Relaxed structures from a DFT study of interstitial H in amorphous InGaZnO4

They can include metastable forms and reference structures, such as a clean host or a free molecule. Learned potentials proposed many of the starting structures, and made any amorphous part.

A periodic cell (Ga24HIn24O96Zn24, charge -1), relaxed in HSE06:
169
Lattice="12.9211 0 0 0 12.9211 0 0 0 12.9211" pbc="T T T"
Zn 12.022 5.207 0.022
O 3.649 12.281 0.045
Ga 8.927 6.822 0.182
O 9.062 11.499 0.202
O 8.392 3.703 0.279
O 3.068 6.885 0.295
In 3.732 4.717 0.421
Ga 9.965 0.097 0.548
O 6.071 7.853 0.786
O 1.252 11.181 0.808
O 11.489 9.686 0.948
O 5.818 4.889 1.106
Ga 4.264 8.049 1.057
O 6.486 1.542 1.192
O 3.516 2.455 1.318
In 7.412 9.751 1.321
O 0.541 2.429 1.418
O 9.628 1.642 1.465
O 0.044 5.901 1.516
In 12.128 7.804 1.46
Ga 12.505 11.066 1.495
O 11.45 12.608 1.557
Ga 7.973 2.517 1.655
O 3.695 9.614 1.693
O 8.23 6.399 1.864
In 11.484 2.666 2.013
In 2.957 11.506 1.962
Ga 6.362 6.364 2.118
Ga 1.987 3.164 2.215
O 2.727 4.856 2.195
Zn 4.925 1.508 2.426
Zn 1.695 6.514 2.389
O 0.936 8.417 2.609
O 10.936 4.444 2.814
O 4.586 7.232 2.763
O 8.787 10.025 2.91
O 6.083 10.064 2.902
O 3.715 0.091 3.088
Zn 9.492 5.636 3.121
O 10.764 7.376 3.115
O 8.251 3.167 3.311
O 12.541 10.971 3.347
Zn 12.31 5.406 3.695
In 11.113 12.564 3.735
O 5.051 2.833 3.834
Ga 9.791 8.748 3.812
In 4.215 9.225 3.764
O 11.545 1.727 3.891
Ga 0.82 9.694 3.932
O 1.852 2.839 4.016
O 6.332 5.805 4.026
O 2.505 10.59 3.969
O 9.06 0.23 4.104
O 1.075 6.068 4.243
Zn 4.269 6.131 4.31
Ga 7.206 9.802 4.315
Zn 9.56 2.146 4.433
O 8.083 8.169 4.448
In 6.779 3.708 4.615
Ga 3.503 3.05 4.806
O 8.83 5.365 5.004
In 3.011 12.632 5.016
O 1.008 0.253 5.105
Ga 7.548 6.667 5.239
O 3.292 7.753 5.235
Ga 7.656 0.009 5.294
In 0.183 2.381 5.256
O 10.508 9.526 5.317
O 5.465 9.396 5.416
O 5.793 12.696 5.378
O 12.099 4.341 5.486
O 3.861 4.715 5.474
Ga 1.515 7.27 5.486
O 0.465 8.787 5.559
O 7.749 10.928 5.653
O 7.271 1.922 5.753
O 11.247 12.339 5.767
O 3.566 1.611 5.978
O 9.824 2.751 6.249
H 6.268 4.195 6.356
In 9.704 11.164 6.423
In 10.215 4.771 6.501
Ga 12.88 12.631 6.524
In 5.538 11.091 6.714
In 5.579 1.396 6.818
O 3.469 11.612 6.76
O 7.008 6.992 6.934
Zn 4.19 8.396 6.942
In 11.678 8.668 6.858
O 1.663 3.598 6.973
O 10.545 6.92 7.032
O 8.559 12.869 7.036
Zn 0.178 4.883 7.05
O 12.896 1.463 7.159
O 1.346 6.473 7.196
In 3.087 5.105 7.325
Ga 8.935 1.723 7.444
Zn 6.782 5.187 7.543
O 0.342 11.178 7.528
Zn 2.392 1.962 7.655
O 4.238 6.698 7.929
O 10.627 10.191 8.013
Zn 2.175 10.981 8.045
O 8.749 5.108 8.137
O 5.375 9.621 8.202
O 5.814 12.626 8.198
O 11.661 4.32 8.279
O 4.46 2.099 8.414
Ga 9.321 6.879 8.445
Zn 6.624 8.221 8.413
O 2.839 9.161 8.499
O 7.535 2.074 8.624
Zn 11.958 2.362 8.566
O 10.23 1.529 8.805
Zn 1.554 7.733 8.781
O 2.203 0.544 8.942
O 12.674 8.485 8.934
O 8.405 8.356 9.05
Zn 7.384 0.172 9.234
O 3.182 4.365 9.316
O 6.107 4.889 9.262
In 12.317 10.601 9.374
In 4.22 0.216 9.467
Zn 9.393 9.918 9.515
Zn 7.971 3.749 9.616
Ga 4.186 9.468 9.804
Ga 11.044 4.859 9.928
O 10.409 6.576 9.908
O 8.915 11.868 9.932
In 4.968 3.31 10.04
In 4.453 6.225 9.955
O 11.945 12.616 10.004
Ga 10.235 0.3 10.121
Ga 0.77 0.435 10.135
O 1.224 11.308 10.134
O 0.282 2.434 10.161
O 2.25 6.629 10.34
O 5.438 8.068 10.317
In 1.442 4.355 10.426
O 4.104 11.263 10.387
O 9.705 3.809 10.585
O 10.882 9.673 10.816
In 11.777 7.722 10.889
O 12.554 5.276 10.96
O 6.558 12.874 11.117
O 4.407 1.573 11.156
O 6.772 3.159 11.253
O 3.082 9.173 11.493
O 4.814 4.937 11.595
Zn 7.88 11.568 11.625
O 9.899 1.053 11.812
Zn 6.737 8.103 11.814
O 1.186 0.622 11.939
O 7.644 6.219 11.901
Ga 2.064 7.677 11.863
In 2.218 11.052 11.866
Zn 5.211 11.594 12.014
Zn 6.283 1.518 12.184
Ga 9.743 2.931 12.176
O 2.132 3.567 12.203
Zn 0.25 2.405 12.314
O 0.341 8.032 12.252
Ga 6.777 4.668 12.398
O 6.552 10.29 12.369
In 2.941 1.438 12.577
Zn 10.101 9.87 12.61
O 11.438 3.307 12.849
O 10.75 6.779 12.827
O 8.587 8.64 12.82

A periodic cell (Ga24HIn24O96Zn24, charge -1), relaxed in r2SCAN:
169
Lattice="12.9211 0 0 0 12.9211 0 0 0 12.9211" pbc="T T T"
Zn 11.934 5.185 0.088
O 3.707 12.317 0.099
O 8.32 3.691 0.221
Ga 8.872 6.853 0.165
O 8.988 11.469 0.243
In 3.738 4.771 0.462
O 2.9 6.837 0.526
Ga 9.925 0.06 0.589
O 5.917 7.867 0.623
Ga 4.121 8.277 0.793
O 1.254 11.212 0.838
O 11.409 9.731 1.043
O 6.465 1.519 1.074
O 5.828 4.909 1.103
O 3.57 2.47 1.339
In 7.518 9.847 1.269
O 9.612 1.7 1.371
O 0.609 2.357 1.468
O 0.025 5.867 1.547
In 12.129 7.824 1.47
Ga 12.495 11.102 1.48
Ga 7.916 2.503 1.602
O 11.453 12.67 1.555
O 3.725 9.706 1.8
O 8.144 6.468 1.851
In 11.545 2.611 2.038
Ga 6.238 6.516 2.041
In 2.943 11.575 2.016
Ga 2.041 3.163 2.246
O 2.814 4.836 2.327
Zn 1.74 6.53 2.333
Zn 4.964 1.475 2.375
O 0.937 8.462 2.586
O 4.576 7.284 2.734
O 10.87 4.376 2.824
O 6.187 10.071 2.813
Zn 9.487 5.677 3.038
O 8.88 10.002 2.953
O 3.786 0.121 3.146
O 10.772 7.306 3.117
O 8.124 2.97 3.324
O 12.569 11.027 3.335
Zn 12.297 5.38 3.635
O 5.052 2.792 3.772
In 4.248 9.227 3.762
In 11.213 12.559 3.804
O 11.564 1.729 3.935
Ga 9.855 8.709 3.856
Ga 0.856 9.752 3.912
O 9.148 0.254 4.009
O 1.895 2.785 4.037
O 2.516 10.671 4.004
O 6.315 5.934 4.067
O 1.066 6.063 4.177
Zn 4.13 6.139 4.226
Zn 9.607 2.197 4.335
Ga 7.253 9.767 4.266
In 6.671 3.902 4.398
O 8.146 8.156 4.534
Ga 3.551 3.033 4.805
O 8.843 5.231 4.896
In 2.956 12.666 5.031
O 0.94 0.252 5.116
O 3.22 7.766 5.199
In 0.236 2.396 5.292
Ga 7.668 6.604 5.254
O 5.556 9.623 5.324
Ga 7.931 12.702 5.258
Ga 1.404 7.309 5.42
O 10.645 9.355 5.379
O 6.168 0.138 5.471
O 12.108 4.277 5.479
O 3.971 4.709 5.465
O 0.517 8.929 5.519
O 7.904 10.856 5.622
O 11.251 12.32 5.861
O 3.589 1.612 6.011
O 9.656 2.678 6.192
O 6.561 3.417 6.373
In 10.224 4.678 6.485
In 9.856 10.944 6.5
Ga 12.894 12.624 6.604
In 5.599 11.236 6.687
O 3.537 11.674 6.752
In 5.662 1.635 6.914
O 1.717 3.634 6.949
In 11.819 8.336 6.914
Zn 0.242 4.914 7.031
O 0.572 6.801 7.028
O 10.402 6.766 6.999
Zn 3.916 8.216 6.989
O 8.696 12.8 7.006
O 7.471 6.698 7.065
O 0.07 1.469 7.237
H 5.378 7.626 7.222
Ga 9.151 1.584 7.522
In 3.465 4.733 7.471
Zn 6.908 4.866 7.597
O 0.413 11.218 7.636
Zn 2.304 1.908 7.662
O 3.147 6.701 8.055
Zn 6.598 8.274 8.123
O 10.722 9.956 8.076
Zn 2.258 11.083 8.117
O 5.772 12.802 8.177
O 11.692 4.27 8.285
O 8.778 4.828 8.324
Ga 9.108 6.774 8.36
O 5.989 10.106 8.412
O 4.347 2.219 8.455
O 3.086 9.317 8.489
O 7.634 1.907 8.568
Zn 12.092 2.377 8.68
O 5.33 5.014 8.679
Zn 1.573 7.633 8.738
O 10.379 1.471 8.866
O 2.204 0.46 8.966
O 8.277 8.294 9.057
O 12.784 8.427 9.113
Zn 7.407 -0.001 9.175
In 12.367 10.502 9.434
In 4.241 0.291 9.518
O 2.954 4.297 9.492
Zn 9.377 9.75 9.522
Ga 4.582 9.711 9.558
Zn 8.185 3.424 9.658
O 10.302 6.575 9.831
Ga 10.937 4.865 9.869
O 8.961 11.8 9.889
In 4.157 6.4 9.953
In 4.814 3.45 10.095
O 11.984 12.512 10.1
Ga 10.286 0.212 10.171
Ga 0.805 0.327 10.216
O 5.341 8.122 10.238
O 1.281 11.222 10.23
O 0.292 2.373 10.288
O 4.118 11.278 10.465
In 1.288 4.408 10.589
O 2.096 6.659 10.57
O 9.805 3.676 10.668
O 10.849 9.619 10.836
In 11.726 7.626 10.902
O 12.397 5.332 11.006
O 6.742 3.299 11.063
O 6.597 12.896 11.077
O 4.436 1.636 11.196
O 4.824 5.097 11.565
Zn 7.904 11.522 11.551
Zn 6.686 8.144 11.717
O 9.886 0.974 11.828
O 7.633 6.267 11.833
In 2.32 10.98 11.944
O 1.227 0.571 12.004
Zn 6.318 1.594 12.061
Ga 1.919 7.672 12.084
O 3.166 9.06 12.094
Zn 5.266 11.663 12.079
Ga 9.782 2.849 12.291
O 2.129 3.606 12.319
O 6.56 10.293 12.287
Zn 0.267 2.325 12.377
Ga 6.755 4.744 12.355
O 0.199 8.097 12.367
In 2.961 1.45 12.621
Zn 10.124 9.858 12.603
O 8.578 8.666 12.786
O 11.485 3.265 12.907
O 10.694 6.755 12.865

A periodic cell (Ga24HIn24O96Zn24, charge -1), relaxed in HSE06:
169
Lattice="12.9211 0 0 0 12.9211 0 0 0 12.9211" pbc="T T T"
Zn 11.922 5.202 0.079
O 3.7 12.302 0.092
O 8.311 3.665 0.208
Ga 8.859 6.862 0.173
O 9.006 11.476 0.249
In 3.719 4.784 0.445
O 2.891 6.846 0.533
Ga 9.941 0.067 0.589
O 5.869 7.837 0.607
Ga 4.099 8.289 0.79
O 1.262 11.228 0.851
O 11.441 9.731 1.019
O 6.468 1.52 1.082
O 5.803 4.909 1.085
O 3.544 2.417 1.344
In 7.563 9.899 1.281
O 9.618 1.696 1.381
O 0.584 2.355 1.473
O 0.001 5.881 1.549
In 12.127 7.829 1.47
Ga 12.505 11.101 1.49
Ga 7.922 2.495 1.604
O 11.454 12.658 1.558
O 8.12 6.45 1.845
O 3.744 9.708 1.818
In 11.536 2.628 2.038
Ga 6.218 6.515 2.02
In 2.951 11.564 2.016
Ga 2.034 3.133 2.236
O 2.774 4.808 2.273
Zn 1.726 6.512 2.334
Zn 4.958 1.473 2.384
O 0.92 8.467 2.588
O 10.867 4.377 2.824
O 4.6 7.283 2.771
O 6.22 10.065 2.8
Zn 9.482 5.679 3.034
O 8.906 10.012 2.966
O 10.761 7.315 3.098
O 3.803 0.088 3.152
O 8.114 2.974 3.323
O 12.562 11.03 3.339
Zn 12.291 5.393 3.632
O 5.03 2.801 3.775
In 4.264 9.234 3.765
In 11.209 12.571 3.787
O 11.565 1.73 3.924
Ga 9.854 8.702 3.863
Ga 0.853 9.755 3.911
O 9.155 0.258 4.017
O 1.888 2.793 4.038
O 2.514 10.665 3.998
O 6.326 5.902 4.093
O 1.061 6.074 4.181
Zn 9.605 2.2 4.343
Zn 4.207 6.18 4.31
Ga 7.268 9.773 4.263
In 6.658 3.876 4.401
O 8.139 8.15 4.514
Ga 3.536 3.046 4.815
O 8.874 5.242 4.901
In 2.953 12.67 5.016
O 0.955 0.26 5.117
Ga 7.685 6.595 5.246
O 3.223 7.781 5.21
In 0.228 2.394 5.276
O 5.569 9.664 5.304
Ga 7.953 12.694 5.273
Ga 1.407 7.318 5.417
O 10.639 9.317 5.396
O 6.195 0.136 5.502
O 12.103 4.264 5.478
O 3.958 4.71 5.49
O 0.512 8.928 5.517
O 7.939 10.852 5.613
O 11.273 12.291 5.829
O 3.592 1.614 6.005
O 9.644 2.682 6.202
O 6.548 3.404 6.372
In 10.226 4.672 6.489
In 9.884 10.934 6.481
Ga 12.896 12.631 6.59
In 5.593 11.253 6.683
O 3.544 11.683 6.724
In 5.648 1.632 6.918
In 11.821 8.321 6.918
O 1.723 3.641 6.966
Zn 0.237 4.913 7.017
O 7.476 6.695 7.049
O 10.419 6.749 7.016
O 0.578 6.804 7.024
Zn 3.91 8.215 7.006
O 8.736 12.793 6.998
O 0.062 1.476 7.21
H 5.384 7.619 7.198
Ga 9.162 1.575 7.527
In 3.453 4.739 7.488
Zn 6.893 4.873 7.584
O 0.418 11.249 7.649
Zn 2.308 1.907 7.658
O 3.15 6.699 8.069
Zn 6.624 8.294 8.083
O 10.743 9.968 8.064
Zn 2.264 11.079 8.076
O 5.76 12.809 8.189
O 11.687 4.265 8.283
O 8.76 4.834 8.324
Ga 9.112 6.764 8.36
O 5.974 10.106 8.384
O 4.349 2.218 8.461
O 3.084 9.327 8.483
O 7.654 1.9 8.575
Zn 12.096 2.373 8.672
O 5.315 5.011 8.681
Zn 1.568 7.622 8.751
O 10.39 1.459 8.867
O 2.204 0.459 8.973
O 8.298 8.299 9.026
O 12.778 8.431 9.11
Zn 7.393 0.016 9.199
In 12.376 10.503 9.429
In 4.231 0.297 9.52
O 2.943 4.294 9.499
Ga 4.582 9.716 9.542
Zn 9.395 9.758 9.501
Zn 8.185 3.43 9.661
O 10.312 6.565 9.831
Ga 10.949 4.861 9.869
O 8.958 11.808 9.902
In 4.161 6.405 9.954
In 4.799 3.454 10.095
O 11.984 12.503 10.098
Ga 10.291 0.208 10.173
Ga 0.805 0.312 10.22
O 5.316 8.136 10.249
O 0.293 2.366 10.285
O 1.266 11.222 10.26
O 4.121 11.279 10.452
In 1.288 4.377 10.595
O 2.112 6.667 10.574
O 9.812 3.674 10.663
O 10.852 9.613 10.828
In 11.718 7.629 10.893
O 12.413 5.316 10.997
O 6.723 3.315 11.059
O 6.598 12.905 11.098
O 4.43 1.636 11.19
O 4.803 5.098 11.557
Zn 7.907 11.544 11.57
Zn 6.66 8.159 11.742
O 9.902 0.975 11.832
O 7.62 6.275 11.847
O 1.232 0.578 12
In 2.312 10.986 11.955
Zn 6.311 1.611 12.068
Ga 1.91 7.667 12.086
O 3.132 9.073 12.123
Zn 5.263 11.654 12.066
Ga 9.786 2.852 12.284
O 2.136 3.59 12.315
O 6.574 10.303 12.313
Zn 0.26 2.314 12.384
Ga 6.743 4.75 12.352
O 0.186 8.059 12.356
In 2.965 1.437 12.61
Zn 10.135 9.848 12.601
O 8.576 8.676 12.821
O 11.477 3.272 12.91
O 10.675 6.76 12.857

A periodic cell (Ga24HIn24O96Zn24, charge -1), relaxed in r2SCAN:
169
Lattice="12.9211 0 0 0 12.9211 0 0 0 12.9211" pbc="T T T"
O 8.587 8.701 0.11
O 3.567 12.317 0.089
Ga 8.854 6.855 0.157
O 9.024 11.498 0.154
O 8.355 3.646 0.268
O 5.838 7.659 0.442
Ga 9.962 0.091 0.521
In 3.711 4.712 0.455
O 2.835 6.748 0.472
Ga 4.112 8.185 0.767
O 1.232 11.149 0.824
O 11.395 9.688 1.026
O 6.447 1.45 1.146
O 5.811 4.777 1.069
O 3.471 2.478 1.327
In 12.115 7.805 1.416
O 9.615 1.595 1.51
O 0.539 2.553 1.461
O 12.912 5.862 1.506
In 7.697 10.096 1.457
Ga 12.488 11.04 1.491
O 11.445 12.592 1.545
Ga 7.936 2.428 1.606
O 3.791 9.691 1.735
O 8.133 6.439 1.833
Ga 6.219 6.437 1.888
In 11.465 2.664 2.008
In 2.902 11.503 2.021
Zn 4.882 1.435 2.346
Ga 2.005 3.19 2.317
Zn 1.693 6.521 2.292
O 2.847 4.856 2.393
O 4.537 7.253 2.587
O 0.927 8.427 2.566
O 10.822 4.409 2.845
O 6.25 9.965 2.935
Zn 9.422 5.669 3.04
O 3.731 0.067 3.14
O 10.787 7.321 3.138
O 8.983 10.138 3.155
O 8.11 2.965 3.321
O 12.534 10.934 3.356
Zn 12.238 5.427 3.642
O 4.916 2.735 3.745
In 4.251 9.114 3.702
In 11.113 12.499 3.732
O 6.229 5.778 3.779
O 11.518 1.685 3.899
Ga 9.911 8.726 3.888
Ga 0.849 9.677 3.921
O 9.051 0.189 4.017
Zn 4.011 5.935 3.953
O 2.517 10.568 4.007
O 1.849 2.742 4.08
O 1.025 6.056 4.178
Zn 9.564 2.118 4.319
In 6.563 3.791 4.326
Ga 7.251 9.677 4.412
O 8.216 8.116 4.626
Ga 3.5 2.955 4.893
O 8.765 5.353 4.92
Ga 7.382 6.57 5.041
O 3.376 7.601 5.112
In 2.965 12.617 5.051
O 0.96 0.192 5.16
In 0.164 2.344 5.292
Ga 7.835 12.686 5.272
O 3.869 4.678 5.431
Ga 1.586 7.231 5.421
O 5.515 9.396 5.375
O 6.068 0.059 5.501
O 12 4.302 5.459
O 10.591 9.36 5.491
O 0.564 8.775 5.555
O 7.772 10.831 5.769
O 11.234 12.215 5.776
O 3.595 1.54 6.073
O 9.53 2.684 6.147
H 9.916 7.409 6.203
O 6.438 3.356 6.305
In 10.086 4.665 6.447
O 6.383 6.662 6.53
In 9.764 11.029 6.55
Ga 12.836 12.579 6.588
Zn 4.869 7.934 6.684
In 5.581 11.101 6.73
O 3.532 11.575 6.75
In 5.692 1.543 6.994
O 1.603 3.518 6.955
Zn 0.127 4.871 6.98
O 10.374 6.991 6.952
In 11.919 8.7 7.004
O 8.67 12.877 6.968
O 1.263 6.452 7.129
O 12.748 1.417 7.165
In 3.043 5.093 7.267
Zn 6.634 4.954 7.369
Ga 9.059 1.664 7.547
O 0.336 11.099 7.581
Zn 2.445 1.947 7.753
O 8.626 5.052 8.034
O 3.845 6.875 8.01
Zn 2.213 11.029 8.048
O 5.596 9.483 8.098
O 11.557 4.36 8.19
O 10.621 10.089 8.168
O 5.823 12.58 8.249
O 7.5 1.98 8.534
Ga 8.882 6.891 8.49
O 4.39 2.019 8.552
Zn 12.066 2.444 8.611
Zn 1.817 7.705 8.696
O 10.286 1.705 8.888
Zn 7.057 8.435 8.938
O 12.801 8.434 8.941
O 2.755 9.374 8.868
O 2.19 0.418 8.964
O 5.985 4.847 9.148
Zn 7.386 0.124 9.303
O 3.116 4.372 9.255
Zn 7.846 3.752 9.546
In 12.386 10.572 9.502
In 4.252 0.138 9.592
Ga 4.422 9.514 9.592
Zn 9.402 10.011 9.649
O 10.287 6.669 9.713
Ga 10.892 4.93 9.818
In 4.479 6.271 9.933
O 8.994 12.055 9.893
O 11.976 12.664 9.897
Ga 10.3 0.394 10.144
O 0.343 2.537 10.14
In 4.833 3.333 10.108
Ga 0.791 0.396 10.227
O 5.419 8.101 10.328
In 1.398 4.471 10.419
O 2.208 6.607 10.4
O 7.735 9.613 10.389
O 1.18 11.341 10.389
O 9.593 3.873 10.541
O 4.18 11.145 10.517
In 11.758 7.637 10.821
O 12.41 5.375 10.879
O 10.96 9.648 10.857
O 6.514 12.826 11.118
O 4.358 1.562 11.245
O 6.735 3.151 11.191
Zn 7.777 11.325 11.472
O 4.774 4.967 11.576
O 9.973 1.114 11.835
O 7.711 6.16 11.824
Zn 6.77 8.5 11.855
In 2.332 10.836 11.948
O 1.022 0.757 12.024
Ga 1.961 7.556 11.96
O 3.189 8.955 12.049
Zn 6.263 1.505 12.143
Ga 9.718 2.984 12.126
O 2.089 3.664 12.214
Zn 5.199 11.679 12.209
Zn 0.233 2.547 12.324
O 0.259 8.056 12.261
Ga 6.773 4.676 12.353
In 2.84 1.437 12.623
Zn 10.105 9.833 12.577
O 6.457 10.421 12.738
O 11.4 3.359 12.836
O 10.694 6.806 12.789
Zn 11.94 5.24 12.911

A periodic cell (Ga24HIn24O96Zn24, charge -1), relaxed in HSE06:
169
Lattice="12.9211 0 0 0 12.9211 0 0 0 12.9211" pbc="T T T"
O 8.569 8.717 0.119
O 3.553 12.317 0.081
Ga 8.834 6.874 0.163
O 9.034 11.507 0.163
O 8.339 3.61 0.25
In 3.706 4.723 0.443
O 5.836 7.663 0.45
Ga 9.98 0.092 0.531
O 2.835 6.752 0.486
Ga 4.115 8.175 0.788
O 1.241 11.172 0.856
O 5.794 4.785 1.05
O 11.417 9.698 1.021
O 6.453 1.446 1.145
O 3.45 2.441 1.315
O 0.532 2.571 1.425
In 12.11 7.821 1.431
O 9.629 1.596 1.513
O 12.887 5.885 1.518
In 7.677 10.104 1.456
Ga 12.495 11.046 1.511
Ga 7.945 2.412 1.605
O 11.45 12.589 1.563
O 8.128 6.429 1.832
O 3.774 9.675 1.753
Ga 6.22 6.426 1.885
In 11.478 2.676 1.998
In 2.918 11.496 2.029
Zn 4.875 1.439 2.334
Ga 2.002 3.175 2.297
Zn 1.675 6.508 2.293
O 2.838 4.841 2.373
O 4.562 7.253 2.605
O 0.904 8.431 2.587
O 10.824 4.396 2.853
O 6.241 9.984 2.935
Zn 9.43 5.669 3.043
O 3.749 0.046 3.138
O 10.777 7.33 3.133
O 8.95 10.111 3.146
O 8.091 2.945 3.324
O 12.537 10.945 3.372
O 4.886 2.732 3.744
Zn 12.232 5.431 3.65
In 4.256 9.12 3.711
O 6.244 5.741 3.775
In 11.157 12.532 3.75
O 11.542 1.702 3.893
Ga 9.885 8.715 3.888
Ga 0.846 9.681 3.933
O 9.092 0.185 4.037
Zn 4.018 5.934 3.959
O 2.511 10.568 4.007
O 1.837 2.739 4.066
O 1.024 6.069 4.185
Zn 9.575 2.129 4.315
In 6.538 3.757 4.317
Ga 7.253 9.679 4.399
O 8.197 8.107 4.617
Ga 3.477 2.961 4.899
O 8.799 5.369 4.932
Ga 7.389 6.548 5.03
In 2.963 12.653 5.026
O 3.374 7.616 5.109
O 0.97 0.21 5.184
In 0.166 2.362 5.297
Ga 7.869 12.686 5.282
O 3.847 4.679 5.434
Ga 1.59 7.237 5.424
O 5.523 9.408 5.37
O 6.111 0.072 5.529
O 12 4.299 5.466
O 10.588 9.35 5.478
O 0.571 8.784 5.585
O 7.793 10.831 5.754
O 11.267 12.204 5.784
O 3.592 1.544 6.076
O 9.529 2.675 6.154
H 9.895 7.366 6.196
O 6.42 3.349 6.292
In 10.086 4.647 6.461
O 6.386 6.648 6.51
In 9.79 11.02 6.531
Ga 12.846 12.61 6.612
Zn 4.887 7.926 6.678
In 5.614 11.112 6.716
O 3.566 11.557 6.662
O 1.615 3.523 6.945
O 10.375 6.981 6.943
In 5.692 1.547 7.003
Zn 0.129 4.861 6.989
In 11.877 8.646 6.992
O 8.71 12.855 6.97
O 1.276 6.443 7.125
O 12.748 1.446 7.169
In 3.046 5.091 7.273
Zn 6.637 4.946 7.363
Ga 9.088 1.641 7.552
O 0.371 11.134 7.6
Zn 2.442 1.965 7.782
Zn 2.233 10.791 7.752
O 8.619 5.047 8.027
O 3.865 6.855 8.006
O 5.591 9.504 8.087
O 10.624 10.076 8.149
O 11.543 4.382 8.184
O 5.796 12.58 8.252
O 7.521 1.963 8.519
Ga 8.876 6.873 8.507
O 4.394 2.019 8.554
Zn 12.089 2.459 8.645
Zn 1.799 7.67 8.707
O 2.76 9.332 8.828
O 10.312 1.684 8.892
O 12.786 8.421 8.912
Zn 7.052 8.454 8.947
O 2.176 0.481 9.048
O 5.978 4.835 9.139
Zn 7.37 0.123 9.309
O 3.113 4.385 9.256
Zn 7.855 3.74 9.542
In 12.39 10.517 9.474
In 4.222 0.139 9.584
Ga 4.417 9.526 9.572
O 10.287 6.666 9.713
Zn 9.41 10.035 9.654
Ga 10.921 4.935 9.832
In 4.504 6.271 9.919
O 8.998 12.068 9.902
O 11.984 12.621 9.866
In 4.817 3.341 10.107
Ga 10.322 0.383 10.15
O 0.255 2.781 10.197
Ga 0.816 0.187 10.265
O 5.4 8.116 10.319
In 1.411 4.539 10.45
O 2.216 6.623 10.415
O 7.735 9.633 10.389
O 9.612 3.869 10.535
O 4.155 11.144 10.502
O 1.12 11.238 10.5
In 11.737 7.636 10.847
O 12.4 5.461 10.904
O 10.958 9.638 10.853
O 6.519 12.831 11.125
O 4.352 1.56 11.237
O 6.717 3.159 11.179
Zn 7.783 11.337 11.487
O 4.771 4.981 11.563
O 10.02 1.11 11.841
O 7.715 6.149 11.835
Zn 6.746 8.538 11.861
O 1.008 0.798 11.975
Ga 1.957 7.559 11.98
In 2.349 10.806 12.004
Zn 6.255 1.519 12.14
Ga 9.724 2.983 12.12
O 3.192 8.945 12.072
O 2.129 3.688 12.213
Zn 5.191 11.695 12.18
Zn 0.202 2.584 12.255
Ga 6.767 4.673 12.345
O 0.258 8.058 12.265
In 2.82 1.455 12.59
Zn 10.107 9.831 12.591
O 6.447 10.442 12.747
O 10.674 6.844 12.806
O 11.378 3.391 12.852
Zn 11.909 5.272 12.92
